Relaxed structures: amorphous SiO2/HfO2 with an oxide layer of 75% Mg and 25% In

Each slab has the added oxide between SiO2 below and HfO2 above. Learned potentials melted, quenched and relaxed it. DFT then relaxed only its middle, for up to 12 steps.

A slab (Hf24In2Mg6O105Si24), relaxed in r2SCAN:
161
Lattice="10.5 0 0 0 10.5 0 0 0 29" pbc="T T F"
O 4.485 0.013 5.073
O 4.401 7.62 5.136
O 4.502 2.638 5.619
O 2.312 8.982 5.713
Si 3.951 9.093 5.672
O 3.802 5.15 5.815
Si 5.057 1.201 6.07
O 6.688 1.162 6.235
O 2.048 3.235 6.447
Si 4.222 6.594 6.416
Si 3.596 3.694 6.463
O 0.42 6.954 6.85
Si 1.615 8.083 6.922
O 8.996 0.065 7.122
O 10.227 4.294 7.072
O 4.698 9.013 7.136
O 5.656 6.439 7.159
O 8.428 6.353 7.348
O 2.917 7.122 7.331
Si 0.862 3.185 7.547
Si 7.608 0.792 7.551
O 4.47 0.941 7.587
Si 9.959 5.845 7.589
O 0.477 1.61 7.73
O 0.916 9.347 7.723
Si 10.395 0.1 7.984
O 4.059 3.789 8.011
Si 6.963 6.134 8.051
O 6.933 4.547 8.341
Si 5.059 10.08 8.283
O 8.03 2.126 8.422
O 6.671 10.283 8.45
O 1.39 3.783 8.974
O 10.251 5.922 9.186
O 6.793 7.244 9.227
Si 7.288 3.285 9.29
Si 3.039 3.631 9.323
O 9.958 10.382 9.566
O 4.424 9.711 9.684
O 5.988 2.729 10.046
O 3.468 2.244 10.104
O 3.894 4.532 10.428
O 8.331 3.679 10.454
Si 0.181 6.426 10.643
O 0.324 8.057 10.567
Si 6.974 7.729 10.734
O 8.271 8.707 10.847
Si 9.782 9.301 10.755
Si 4.651 3.118 10.909
O 1.54 5.835 11.265
Si 4.442 9.497 11.288
O 7.025 6.358 11.589
O 5.802 8.527 11.556
O 9.557 6.067 11.733
O 3.131 8.71 11.688
O 10.322 3.108 11.903
Si 8.727 3.152 11.931
O 4.753 0.295 12.161
O 10.232 9.881 12.224
O 8.134 1.745 12.454
O 2.183 1.895 12.49
O 5.049 3.013 12.456
Si 8.216 5.905 12.581
Mg 6.434 0.912 12.848
Si 1.849 5.76 12.879
In 1.56 8.935 12.854
Si 0.996 2.788 12.997
O 8.061 4.308 12.965
O 3.449 5.979 13.09
Mg 3.842 1.642 13.408
O 1.401 4.321 13.5
O 1.084 7.012 13.615
Mg 6.355 8.185 13.754
In 9.28 0.396 13.863
O 8.096 6.848 13.866
O 7.429 10.018 14.009
O 0.199 1.92 14.167
Mg 5.981 3.532 14.266
O 5.665 6.466 14.542
O 5.671 1.59 14.554
Si 4.142 5.958 14.561
O 1.669 9.589 14.765
O 4.204 4.339 14.944
O 5.217 9.167 15.007
O 2.773 2.176 15.129
O 3.126 6.673 15.594
Mg 0.972 7.646 15.639
Hf 6.354 0.088 15.792
Hf 1.293 0.87 15.757
Hf 7.807 6.087 15.82
O 6.777 4.326 15.855
O 9.918 10.466 15.877
Si 3.382 3.397 16.01
O 9.459 7.311 16.133
Mg 4.079 8.592 16.436
O 7.667 1.698 16.633
O 9.015 4.637 16.728
O 2.292 4.282 16.829
O 0.271 2.135 16.97
O 4.461 2.764 17.008
O 2.266 8.289 17.263
O 7.617 9.791 17.264
O 2.402 0.414 17.389
O 0.785 6.175 17.498
O 5.088 10.213 17.474
Hf 9.154 0.748 17.634
Hf 7.466 3.481 17.581
O 4.652 7.135 17.637
Hf 0.234 4.081 17.707
Hf 2.804 6.279 17.71
O 7.4 6.684 17.69
Hf 9.454 7.135 18.161
Hf 4.022 1.314 18.298
O 9.096 2.657 18.755
O 10.465 8.816 18.806
O 6.376 4.387 18.908
Hf 1.907 9.394 18.892
O 5.936 1.576 19.093
O 9.687 5.394 19.147
Hf 5.715 6.247 19.065
Hf 6.584 10.065 19.094
O 3.675 5.36 19.273
O 1.118 3.564 19.396
O 8.499 10.485 19.477
O 0.791 0.589 19.782
O 3.65 2.541 19.825
O 6.266 8.247 19.858
O 3.421 10.447 19.869
O 2.487 7.875 20.076
O 8.816 7.547 20.192
Hf 10.386 2.337 20.572
Hf 2.646 4.146 20.683
Hf 9.835 9.408 20.908
Hf 5.278 2.291 21.034
Hf 9.995 5.892 21.093
O 5.89 6.088 21.087
O 6.06 0.283 21.157
O 1.515 5.653 21.302
Hf 2.419 0.562 21.537
O 9.609 3.987 21.583
Hf 7.281 7.605 21.618
O 9.567 0.819 21.68
O 1.667 2.49 21.709
O 4.301 4.114 21.811
O 1.133 9.617 21.84
O 7.089 2.694 21.875
O 0.047 7.528 22.088
Hf 2.138 7.686 22.092
O 8.223 9.285 22.236
O 8.345 6.027 22.324
O 4.135 1.305 22.361
Hf 7.857 0.943 22.795
Hf 4.942 5.827 22.834
O 3.255 9.419 22.792
Hf 5.175 9.87 22.774
O 5.74 7.898 22.944
Hf 7.981 4.07 23.009
O 3.188 6.559 23.336
O 6.327 4.829 23.808
O 8.579 2.414 23.914
O 6.415 0.251 23.965

A slab (Hf24In2Mg6O105Si24), relaxed in r2SCAN:
161
Lattice="10.5 0 0 0 10.5 0 0 0 28" pbc="T T F"
O 0.985 2.749 5.055
O 1.237 5.369 5.181
O 4.037 5.784 5.253
O 2.121 0.061 5.429
O 10.129 0.573 5.43
O 2.299 7.861 5.407
O 9.185 4.072 5.638
O 6.572 4.59 5.74
Si 2.515 6.272 5.73
O 8.583 8.67 5.734
Si 1.067 1.28 5.764
O 7.373 2.01 5.817
Si 0.334 4.105 5.752
O 6.233 7.219 5.801
Si 5.492 5.781 6.067
Si 7.741 3.559 6.268
Si 1.964 9.177 6.304
Si 9.562 9.841 6.342
O 6.373 9.893 6.274
Si 7.108 8.425 6.433
Si 7.122 0.737 6.832
O 0.416 9.106 6.854
O 1.441 1.63 7.333
O 2.531 6.176 7.347
O 8.574 0.166 7.359
O 0.587 4.054 7.353
O 5.068 5.57 7.627
O 2.905 9.26 7.63
O 7.752 3.458 7.924
O 3.155 3.699 7.897
O 7.347 8.009 7.993
O 6.284 1.317 8.088
Si 1.657 3.068 8.069
Si 3.575 5.255 8.181
Si 7.411 2.345 9.035
Si 2.818 9.141 9.265
Si 7.767 8.672 9.454
O 9.385 8.775 9.543
O 8.892 1.922 9.601
O 1.246 2.597 9.572
O 3.233 5.612 9.71
O 4.032 8.138 9.714
O 7.065 10.075 9.725
O 1.416 8.569 9.809
O 3.202 0.128 9.913
In 5.286 0.4 9.997
O 6.308 2.614 10.153
Si 10.247 2.483 10.354
O 10.027 4.051 10.543
Si 0.012 8.212 10.576
Si 3.904 6.768 10.663
O 7.325 7.759 10.693
O 5.358 6.081 10.835
O 10.236 6.615 10.798
O 7.854 5.271 11.049
Mg 2.217 1.428 11.342
Si 9.468 5.31 11.34
Si 6.795 6.452 11.437
O 0.225 1.553 11.567
O 5.224 1.01 11.933
O 3.156 7.168 11.996
O 0.005 8.904 12.012
In 6.305 2.809 12.205
O 2.895 2.616 12.643
O 8.277 2.62 12.66
O 9.643 4.995 12.93
O 6.712 6.636 13.004
O 3.727 9.751 13.232
Mg 9.824 1.34 13.337
Si 5.027 0.189 13.41
O 5.128 3.939 13.423
Si 8.847 3.748 13.701
Si 10.33 8.802 13.674
O 6.446 10.09 13.75
Si 3.874 2.889 13.859
Hf 3.179 7.891 13.902
O 9.122 7.733 14.013
Mg 7.027 8.326 14.117
O 9.907 10.225 14.195
O 4.668 1.517 14.317
O 1.224 8.26 14.292
O 3.467 5.849 14.364
O 7.673 4.555 14.462
O 9.903 2.924 14.575
O 5.059 7.768 14.569
Hf 5.562 5.84 14.696
O 3.304 3.432 15.279
Hf 8.963 6.112 15.285
O 0.507 5.649 15.4
O 7.139 6.977 15.679
Hf 2.321 5.274 15.931
O 2.893 7.483 16.334
Mg 10.239 3.137 16.573
O 5.224 5.257 16.605
O 2.362 0.858 16.782
O 8.674 4.486 16.798
O 8.903 1.721 17.044
O 5.545 1.958 17.038
O 9.325 7.049 17.023
Hf 3.572 2.351 17.145
O 1.664 3.491 17.085
Mg 6.807 8.037 17.389
Hf 7.289 2.808 17.453
Hf 0.678 7.71 17.543
O 4.959 8.963 17.554
Si 3.666 8.035 17.712
O 1.779 5.937 17.83
O 0.019 9.6 17.936
O 7.483 9.681 18.048
O 2.386 8.8 18.389
Mg 5.726 0.141 18.549
Hf 1.763 0.244 18.545
Hf 8.957 0.333 18.519
O 3.748 3.966 18.59
Hf 5.318 5.283 18.609
Hf 8.813 5.6 18.565
O 7.061 4.244 18.792
O 10.233 4.171 18.887
O 7.033 6.751 18.915
O 4.027 6.889 18.853
O 3.493 1.357 19.019
Hf 1.646 4.336 18.956
O 0.242 1.466 19.101
O 7.242 1.578 19.062
O 10.426 6.954 19.175
O 1.855 0.319 20.711
O 5.364 0.322 20.709
O 8.865 0.322 20.705
O 1.853 5.571 20.713
O 5.362 5.575 20.709
O 8.859 5.575 20.715
O 1.857 2.843 20.911
O 5.36 2.847 20.901
O 8.858 2.849 20.903
O 1.867 8.096 20.908
O 5.367 8.099 20.899
O 8.87 8.097 20.908
Hf 0.106 1.729 21.194
Hf 3.61 1.731 21.196
Hf 7.112 1.731 21.19
Hf 0.116 6.979 21.201
Hf 3.616 6.982 21.195
Hf 7.116 6.982 21.195
Hf 1.858 4.314 22.296
Hf 5.361 4.316 22.29
Hf 8.859 4.315 22.296
Hf 1.868 9.564 22.297
Hf 5.369 9.564 22.291
Hf 8.869 9.567 22.292
O 0.111 0.353 22.666
O 3.613 0.355 22.665
O 7.121 0.355 22.66
O 0.104 3.162 22.723
O 3.612 3.166 22.721
O 7.108 3.165 22.719
O 0.11 5.604 22.673
O 3.609 5.606 22.662
O 7.107 5.607 22.668
O 0.121 8.412 22.728
O 3.623 8.414 22.723
O 7.116 8.415 22.721

A slab (Hf24In2Mg6O105Si24), relaxed in r2SCAN:
161
Lattice="10.5 0 0 0 10.5 0 0 0 28" pbc="T T F"
O 5.09 1.649 5.168
O 2.459 2.173 5.184
O 3.092 10.142 5.151
O 7.808 2.2 5.433
O 2.63 7.328 5.458
Si 3.602 1.123 5.654
O 10.441 2.784 5.748
O 6.095 4.151 5.695
O 2.141 4.635 5.842
O 9.418 0.23 5.912
Si 6.279 2.517 5.885
O 0.182 6.115 5.904
Si 3.26 8.761 6.001
Si 1.507 3.139 6.081
Si 9.194 1.832 6.21
Si 1.749 6.162 6.234
O 4.846 8.746 6.225
O 8.343 5.433 6.341
O 9.32 8.074 6.468
O 6.265 6.781 6.641
Si 6.777 5.261 6.685
Si 9.443 6.507 6.84
O 7.219 9.412 6.763
Si 8.832 9.543 6.864
Si 6.088 8.315 7.131
O 3.617 1.126 7.285
O 6.202 2.205 7.484
O 2.619 8.9 7.479
O 1.699 2.822 7.676
O 8.988 1.961 7.835
O 1.749 6.509 7.841
O 6.53 4.688 8.185
Si 3.077 2.262 8.312
O 4.138 3.494 8.412
O 9.324 9.931 8.363
O 9.465 6.393 8.471
Si 5.746 3.326 8.562
Si 2.61 7.685 8.553
O 5.972 8.357 8.764
O 3.969 6.852 8.867
Si 9.026 0.878 9.043
O 7.612 0.915 9.8
O 2.906 1.682 9.791
Si 5.207 7.335 9.8
O 1.922 8.18 9.905
O 10.22 1.088 10.122
O 6.248 3.367 10.105
O 6.233 6.154 10.091
Si 9.303 6.303 10.112
O 8.426 4.967 10.464
Si 6.828 4.792 10.649
O 8.592 7.66 10.73
O 5.281 1.226 10.999
O 0.14 6.057 11.022
O 3.535 9.964 11.002
Si 3.68 1.064 11.083
Si 6.796 0.725 11.193
O 4.604 7.679 11.232
Si 2.373 8.906 11.271
O 6.795 9.603 11.497
Si 10.451 0.43 11.577
O 1.114 9.853 11.704
Si 8.106 8.717 11.877
O 9.188 9.95 12.013
O 6.366 4.797 12.211
O 7.513 1.598 12.374
O 3.042 1.697 12.4
O 2.242 5.066 12.361
Si 0.723 5.612 12.483
O 2.335 7.946 12.558
O 0.05 1.513 12.741
In 3.776 6.445 12.719
Mg 1.539 2.868 13.084
O 0.023 4.288 13.227
O 7.913 7.95 13.314
In 6.899 3.305 13.501
Mg 6.714 6.363 13.482
Mg 8.962 0.811 13.725
O 0.337 6.671 13.707
Mg 0.957 8.733 13.796
Mg 3.459 1.082 14.241
O 5.387 1.813 14.349
O 7.92 5.06 14.326
O 4.993 6.398 14.255
O 9.848 9.661 14.604
O 2.359 9.896 14.662
O 7.1 10.186 14.656
O 2.334 2.548 14.87
Hf 9.816 5.22 14.927
O 7.921 2.117 14.98
Si 6.595 1.109 15.152
Hf 8.348 8.786 15.389
O 9.124 6.961 15.893
O 0.807 4.578 16.431
O 8.824 4.371 16.604
O 6.676 7.783 16.586
O 1.092 7.87 16.555
Hf 2.191 9.761 16.558
O 0.972 1.004 16.735
O 6.448 1.161 16.746
O 6.225 4.435 16.696
O 3.362 4.639 16.676
Hf 2.226 2.879 16.762
O 3.691 0.514 16.864
Mg 7.516 2.87 17.038
Hf 7.525 5.964 16.973
O 3.586 8.214 17.023
Hf 2.502 6.385 17.145
O 9.145 9.515 17.389
Hf 10.152 0.763 18.144
O 9.083 2.427 18.138
Hf 5.253 7.9 18.1
Hf 10.24 7.863 18.083
Hf 5.082 1.081 18.194
O 3.764 2.685 18.157
Hf 10.132 4.301 18.166
Hf 4.864 4.412 18.154
O 9.048 6.199 18.379
O 3.912 6.252 18.517
O 1.057 2.839 18.593
O 1.111 6.187 18.602
O 6.364 6.17 18.649
O 0.986 9.604 18.623
O 6.25 2.754 18.708
O 5.903 9.707 18.661
O 5.096 0.94 20.291
O 10.346 0.946 20.279
O 5.091 4.435 20.293
O 10.342 4.441 20.28
O 5.093 7.931 20.293
O 10.344 7.943 20.281
O 2.376 0.94 20.475
O 7.624 0.938 20.485
O 2.371 4.444 20.477
O 7.618 4.435 20.493
O 2.373 7.943 20.477
O 7.622 7.938 20.488
Hf 1.258 2.691 20.758
Hf 6.507 2.685 20.78
Hf 1.257 6.192 20.761
Hf 6.507 6.186 20.779
Hf 1.258 9.692 20.761
Hf 6.51 9.688 20.775
Hf 3.842 0.939 21.872
Hf 9.099 0.939 21.87
Hf 3.84 4.44 21.873
Hf 9.099 4.436 21.872
Hf 3.84 7.939 21.873
Hf 9.097 7.939 21.871
O 10.394 2.692 22.237
O 10.393 6.19 22.238
O 5.136 9.688 22.242
O 10.392 9.694 22.236
O 2.695 2.691 22.288
O 5.137 2.686 22.252
O 7.952 2.685 22.305
O 2.695 6.193 22.293
O 5.138 6.184 22.252
O 7.953 6.19 22.301
O 2.694 9.69 22.295
O 7.951 9.69 22.301

A slab (Hf24In2Mg6O105Si24), relaxed in r2SCAN:
161
Lattice="10.5 0 0 0 10.5 0 0 0 28" pbc="T T F"
O 4.387 8.602 5.199
O 2.157 7.042 5.339
O 7.006 9.18 5.364
O 1.742 9.541 5.417
O 4.971 0.527 5.61
O 9.665 8.575 5.627
Si 2.89 8.423 5.775
Si 5.517 9.542 5.916
O 10.315 5.756 6.019
O 10.125 0.453 6.147
O 5.868 2.868 6.054
O 2.182 4.626 6.079
O 7.888 6.806 6.123
O 8.047 4.34 6.224
Si 8.16 8.385 6.198
Si 0.329 9.527 6.237
Si 1.388 6 6.317
O 3.144 2.26 6.362
Si 4.702 1.822 6.521
O 0.4 2.81 6.538
Si 8.85 5.644 6.688
Si 1.938 3.24 6.842
Si 7.188 3.207 6.946
Si 9.874 1.693 7.119
O 8.286 2.009 7.101
O 3.113 8.473 7.392
O 5.635 9.435 7.529
O 1.496 6.551 7.848
O 8.072 8.752 7.792
O 0.643 9.047 7.775
O 4.987 1.571 8.113
O 8.966 5.626 8.311
Si 1.843 8.073 8.316
O 1.97 3.516 8.427
O 6.578 3.609 8.415
O 10.328 1.296 8.604
Si 6.776 9.222 8.656
Si 5.55 2.65 9.22
O 6.135 8.015 9.548
O 7.268 10.457 9.463
Mg 10.24 10.012 9.631
O 4.242 3.396 9.828
Si 2.731 3.965 9.793
Si 9.069 5.7 9.923
O 1.773 8.011 9.915
O 2.776 5.574 9.977
O 0.132 5.923 10.337
Mg 0.325 2.065 10.49
O 6.517 2.246 10.456
O 8.485 4.321 10.521
O 8.22 6.901 10.549
Si 1.619 6.508 10.613
O 1.171 0.263 10.796
Si 6.669 7.286 10.878
O 1.776 3.426 10.987
Mg 7.751 0.374 11.191
Si 7.769 3.056 11.233
O 8.955 1.958 11.316
O 5.798 6.024 11.314
O 9.226 9.465 11.294
O 6.657 8.364 12.1
O 1.917 6.674 12.189
Si 1.591 0.172 12.364
O 6.956 3.354 12.598
Si 9.679 8.966 12.764
O 3.054 10.079 12.826
O 6.649 0.366 12.886
O 1.516 1.704 12.867
O 10.04 7.388 12.955
In 5.905 5.195 13.135
Hf 2.058 3.562 13.154
O 0.496 9.788 13.202
Si 6.896 9.346 13.344
O 3.889 4.215 13.421
Si 0.855 6.583 13.44
O 0.555 4.967 13.541
Mg 6.022 2.026 13.758
O 8.439 9.206 13.834
O 7.794 5.367 14.182
O 5.819 8.938 14.51
Hf 3.649 10.07 14.709
O 1.5 7.098 14.822
O 5.199 6.371 14.915
O 5.949 3.617 15.045
O 4.844 1.099 15.101
O 1.675 3.153 15.074
Mg 10.379 4.055 15.212
Si 7.471 4.195 15.227
O 8.607 3.003 15.295
Mg 4.138 4.674 15.401
O 2.128 0.333 15.509
Si 5.474 7.761 15.648
O 4.08 8.518 16.185
O 10.341 5.577 16.63
O 7.493 4.998 16.669
O 3.104 5.733 16.717
O 6.786 7.802 16.704
Hf 1.806 1.9 16.757
O 3.596 3.217 16.805
Hf 1.5 6.872 16.844
O 10.116 8.087 16.813
O 0 3.042 16.944
Hf 5.031 1.752 17.104
Hf 8.885 1.799 17.183
O 6.949 2.424 17.228
Hf 8.637 6.665 17.192
O 0.257 0.642 17.486
O 5.63 10.458 17.727
O 3.267 0.853 17.804
O 8.407 10.43 17.891
In 3.625 9.4 18.299
Hf 10.255 9.411 18.274
Hf 3.408 4.522 18.409
O 5.264 5.298 18.389
O 1.697 8.447 18.368
Hf 6.835 9.126 18.414
Hf 6.827 4.141 18.468
Hf 0.026 4.345 18.499
O 1.552 5.66 18.644
O 8.708 5.436 18.747
O 1.729 3.032 18.816
O 8.619 8.043 18.847
O 5.144 2.835 18.927
O 8.82 2.827 18.89
O 5.161 8.14 18.961
O 3.433 4.055 20.536
O 6.935 4.052 20.535
O 10.432 4.054 20.534
O 3.44 9.3 20.531
O 6.934 9.304 20.533
O 10.441 9.305 20.53
O 3.436 1.527 20.721
O 6.931 1.526 20.726
O 10.433 1.529 20.728
O 3.434 6.775 20.732
O 6.938 6.774 20.723
O 10.43 6.778 20.729
Hf 1.684 2.644 21.014
Hf 5.183 2.646 21.016
Hf 8.682 2.644 21.017
Hf 1.683 7.891 21.014
Hf 5.186 7.892 21.015
Hf 8.683 7.894 21.014
Hf 3.436 0.056 22.113
Hf 6.932 0.058 22.117
Hf 10.435 0.056 22.115
Hf 3.431 5.306 22.121
Hf 6.934 5.308 22.118
Hf 10.429 5.306 22.12
O 1.688 1.202 22.538
O 5.181 1.207 22.544
O 8.681 1.207 22.543
O 1.681 4.01 22.49
O 5.18 4.014 22.491
O 8.681 4.014 22.49
O 1.677 6.453 22.544
O 5.186 6.455 22.542
O 8.68 6.458 22.549
O 1.688 9.261 22.485
O 5.187 9.263 22.488
O 8.688 9.267 22.482

A slab (Hf24In2Mg6O105Si24), relaxed in r2SCAN:
161
Lattice="10.5 0 0 0 10.5 0 0 0 28" pbc="T T F"
O 2.104 0.169 5.318
O 1.002 2.716 5.255
O 2.278 7.878 5.277
O 9.487 4.816 5.372
O 1.642 5.239 5.384
O 3.65 2.209 5.52
O 10.461 9.365 5.58
Si 0.465 4.179 5.797
Si 2.14 1.703 5.87
Si 1.547 9.244 5.859
O 7.857 9.764 5.926
O 6.905 5.936 6.02
O 4.192 6.049 5.962
Si 2.596 6.413 5.982
O 9.032 7.354 5.963
O 5.622 3.816 6.119
Si 8.516 5.862 6.233
O 6.033 1.217 6.292
Si 9.152 8.893 6.391
Si 4.952 2.414 6.468
Si 5.515 5.344 6.635
Si 6.982 0.121 6.994
O 0.287 3.91 7.388
O 2.01 1.713 7.506
O 2.138 6.531 7.537
O 1.738 9.137 7.462
O 8.753 5.523 7.797
O 6.092 9.52 7.824
O 8.085 0.843 7.978
O 4.447 2.524 8.018
O 9.304 9.105 8.027
O 5.449 5.414 8.271
O 3.814 0.083 8.386
Si 2.284 7.912 8.359
Si 3.244 1.565 8.548
Si 9.769 4.477 8.488
O 3.886 8.082 8.608
Si 4.805 9.402 8.795
O 9.189 3.02 9.097
Si 9.001 1.365 9.207
Si 10.162 9.144 9.439
O 10.278 0.351 9.48
O 1.124 8.261 9.491
O 0.253 5.182 9.583
O 3.115 5.031 9.652
Si 4.745 5.163 9.705
O 2.758 2.003 10.023
O 5.622 3.913 10.322
O 5.359 9.426 10.312
Si 1.649 5.104 10.438
O 8.091 1.104 10.525
O 9.297 8.527 10.616
O 5.048 6.337 10.846
O 7.734 5.365 11.288
O 1.588 6.475 11.315
O 1.611 3.867 11.44
Si 6.727 4.197 11.487
O 3.477 0.196 11.566
Si 2.827 1.667 11.618
Mg 8.788 6.974 11.601
Si 4.929 10.049 11.735
Si 7.546 1.295 11.988
O 6.122 0.557 12.208
O 7.271 2.879 12.201
O 4.021 2.53 12.386
Si 5.068 6.234 12.46
O 1.568 1.621 12.658
O 5.512 4.59 12.791
Si 1.97 6.837 12.83
O 4.713 9.014 12.916
O 3.568 6.319 13.025
O 8.52 0.904 13.236
O 6.162 6.978 13.342
O 1.851 8.306 13.337
In 1.417 3.72 13.428
O 9.222 7.146 13.447
Si 4.657 3.34 13.604
Mg 10.453 1.106 13.682
O 1.324 5.761 13.899
In 8.96 8.841 14.332
O 3.421 3.886 14.498
Hf 5.441 8.391 14.59
O 5.68 2.659 14.693
O 0.079 2.861 14.7
O 7.012 9.627 14.816
Mg 7.332 1.112 14.895
Mg 1.944 9.249 14.93
O 0.068 10.078 14.893
Mg 2.858 5.657 15.132
O 4.379 6.802 15.544
O 3.953 9.577 15.592
O 8.749 1.609 16.337
O 9.04 8.155 16.531
Hf 10.215 2.882 16.635
O 1.466 5.258 16.593
O 1.272 8.235 16.645
O 6.367 1.197 16.718
Hf 5.36 3.042 16.772
O 6.544 4.8 16.769
O 9.362 4.814 16.767
O 0.944 1.247 16.894
O 6.049 8.274 16.946
Mg 10.313 10.004 16.896
Hf 10.299 6.601 16.995
Hf 5.013 10.229 17.161
O 3.929 1.664 17.311
Hf 5.184 6.31 17.26
O 4.039 4.471 17.367
Hf 7.732 8.35 18.222
Hf 2.248 1.196 18.329
Hf 7.798 1.3 18.261
Hf 7.921 4.76 18.305
Hf 2.355 4.965 18.317
O 8.832 10.083 18.26
O 3.567 6.761 18.381
Hf 2.276 8.343 18.37
O 3.53 9.908 18.42
O 8.981 2.979 18.5
O 8.911 6.605 18.501
O 6.356 3.017 18.655
O 1.441 3.133 18.672
O 6.457 6.516 18.834
O 1.014 6.589 18.775
O 1.052 10 18.814
O 6.351 10.087 18.794
O 2.282 1.317 20.444
O 7.529 1.313 20.432
O 7.532 4.82 20.434
O 2.283 8.31 20.443
O 7.531 8.312 20.438
O 2.286 4.814 20.45
O 5.003 1.305 20.632
O 10.258 1.315 20.633
O 5.008 4.808 20.641
O 10.259 4.812 20.638
O 5.006 8.306 20.638
O 10.257 8.313 20.632
Hf 0.876 3.063 20.932
Hf 6.119 3.057 20.916
Hf 0.877 6.563 20.929
Hf 6.125 6.558 20.926
Hf 0.874 10.062 20.923
Hf 6.12 10.058 20.921
Hf 3.538 1.305 22.029
Hf 8.786 1.312 22.017
Hf 3.541 4.805 22.034
Hf 8.786 4.812 22.02
Hf 3.538 8.304 22.029
Hf 8.789 8.312 22.02
O 2.247 3.057 22.407
O 7.494 3.064 22.383
O 2.246 6.564 22.406
O 7.496 6.563 22.399
O 9.936 6.564 22.447
O 2.247 10.062 22.395
O 7.494 10.068 22.39
O 9.935 10.062 22.446
O 4.69 3.052 22.451
O 9.934 3.061 22.453
O 4.69 6.554 22.456
O 4.689 10.055 22.454

A slab (Hf24In2Mg6O105Si24), relaxed in r2SCAN:
161
Lattice="10.5 0 0 0 10.5 0 0 0 28" pbc="T T F"
O 3.56 4.599 5.113
O 1.228 3.155 5.316
O 5.62 2.829 5.44
O 6.222 5.467 5.368
O 1.014 5.761 5.466
O 0.452 0.403 5.711
O 6.392 0.08 5.824
Si 5.069 4.354 5.76
Si 2.032 4.522 5.765
O 8.871 6.285 5.781
O 6.923 8.059 5.889
O 0.21 8.219 5.971
Si 7.275 6.494 6.122
Si 0.953 1.858 6.277
Si 10.4 6.647 6.268
Si 6.131 1.59 6.392
Si 10.399 9.663 6.644
Si 7.186 9.444 6.703
O 8.786 9.761 6.814
O 2.431 1.623 6.887
O 7.603 1.926 6.951
O 10.278 2.245 7.331
O 4.848 4.446 7.367
O 2.263 4.556 7.377
O 5.017 1.381 7.545
O 8.531 4.134 7.707
O 7.056 6.276 7.714
Si 8.781 2.547 7.839
O 0.083 6.417 7.878
Si 3.51 1.493 8.079
O 0.661 9.747 8.089
O 6.623 9.384 8.239
Si 3.548 4.322 8.336
Si 7.683 5.137 8.645
O 3.064 0.186 8.888
O 3.448 2.837 8.983
O 8.515 2.133 9.401
Si 10.233 6.328 9.434
Si 1.503 10.386 9.373
O 3.661 5.345 9.54
O 6.565 4.572 9.665
O 8.739 5.766 9.674
Si 6.542 9.466 9.849
O 0.753 1.161 9.928
O 10.204 7.79 10.075
O 6.557 0.559 10.331
O 0.702 5.353 10.255
O 5.184 8.87 10.375
O 7.943 8.991 10.541
Si 7.729 1.625 10.715
O 1.843 9.421 10.669
Si 3.548 5.143 11.141
Si 6.402 4.3 11.239
Si 9.228 8.315 11.248
O 6.608 2.686 11.332
O 2.413 4.047 11.56
Mg 0.168 1.599 11.658
O 4.875 4.368 11.699
Si 0.905 4.644 11.693
O 3.325 6.565 11.747
Mg 4.957 1.605 11.79
O 8.683 1.434 11.989
O 10.342 3.492 12.011
O 6.029 7.001 11.994
Hf 4.317 8.249 12.08
O 10.164 9.281 12.128
O 8.737 7.123 12.218
Si 1.287 9.551 12.209
O 7.439 4.853 12.379
O 4.623 10.358 12.609
Si 7.34 6.538 12.769
O 1.279 0.536 12.908
O 0.956 5.712 12.896
O 2.291 8.637 13.042
In 8.821 3.173 13.526
O 4.8 2.068 13.708
Si 4.68 0.464 14.136
O 4.572 8.104 14.064
O 7.21 6.715 14.331
Si 0.554 5.761 14.444
O 9.713 4.842 14.641
O 10.252 2.161 14.713
O 0.647 7.271 14.946
Mg 2.648 8.252 14.947
O 7.485 2.438 15.018
O 5.923 0.045 15.102
O 3.363 0.228 15.094
In 1.053 0.496 15.119
Mg 5.627 3.126 15.098
Mg 7.922 0.292 15.208
Hf 5.385 6.756 15.237
O 9.593 9.73 15.296
O 1.515 4.905 15.514
O 5.993 4.921 15.963
O 3.457 6.683 16.013
Hf 0.059 3.579 16.185
Hf 10.192 8.258 16.479
O 1.675 9.235 16.46
O 1.389 1.957 16.689
Mg 4.469 0.348 16.777
O 6.114 7.61 16.786
O 5.405 2.156 16.908
O 8.589 0.869 17.023
O 8.915 6.856 16.961
O 8.783 3.996 17.058
Hf 7.496 2.481 17.261
Hf 2.447 5.701 17.428
Hf 7.413 5.711 17.415
O 1.089 7.082 17.827
O 0.91 4.24 17.957
O 3.945 9.477 18.072
O 3.445 4.187 18.317
O 6.652 4.046 18.434
O 10.369 9.282 18.365
Hf 2.052 8.693 18.468
Hf 1.646 2.508 18.604
Hf 5.558 8.276 18.613
Hf 4.965 3.072 18.697
O 7.096 9.446 18.65
Hf 8.777 10.462 18.777
O 3.431 7.048 18.916
O 3.478 1.618 19.041
O 0.015 1.462 19.128
O 7.155 1.557 19.073
O 6.8 6.662 19.073
O 1.748 2.893 20.718
O 5.251 2.897 20.716
O 8.742 2.9 20.72
O 1.764 8.143 20.712
O 5.257 8.146 20.712
O 8.75 8.147 20.718
O 1.753 0.367 20.907
O 5.257 0.371 20.906
O 8.755 0.37 20.91
O 1.756 5.615 20.911
O 5.256 5.618 20.914
O 8.756 5.621 20.921
Hf 0.004 1.483 21.201
Hf 3.505 1.485 21.196
Hf 7.004 1.489 21.199
Hf 0.009 6.731 21.201
Hf 3.508 6.734 21.198
Hf 7.005 6.737 21.204
Hf 1.754 4.147 22.304
Hf 5.253 4.147 22.304
Hf 8.752 4.148 22.308
Hf 1.758 9.396 22.296
Hf 5.257 9.399 22.296
Hf 8.756 9.4 22.301
O 0.006 0.043 22.727
O 3.506 0.046 22.721
O 7.008 0.049 22.724
O 3.503 2.853 22.671
O 6.997 2.855 22.676
O 10.498 2.851 22.674
O 0.008 5.293 22.733
O 3.502 5.297 22.729
O 7.003 5.298 22.733
O 0.013 8.102 22.668
O 3.512 8.104 22.669
O 7.002 8.106 22.676
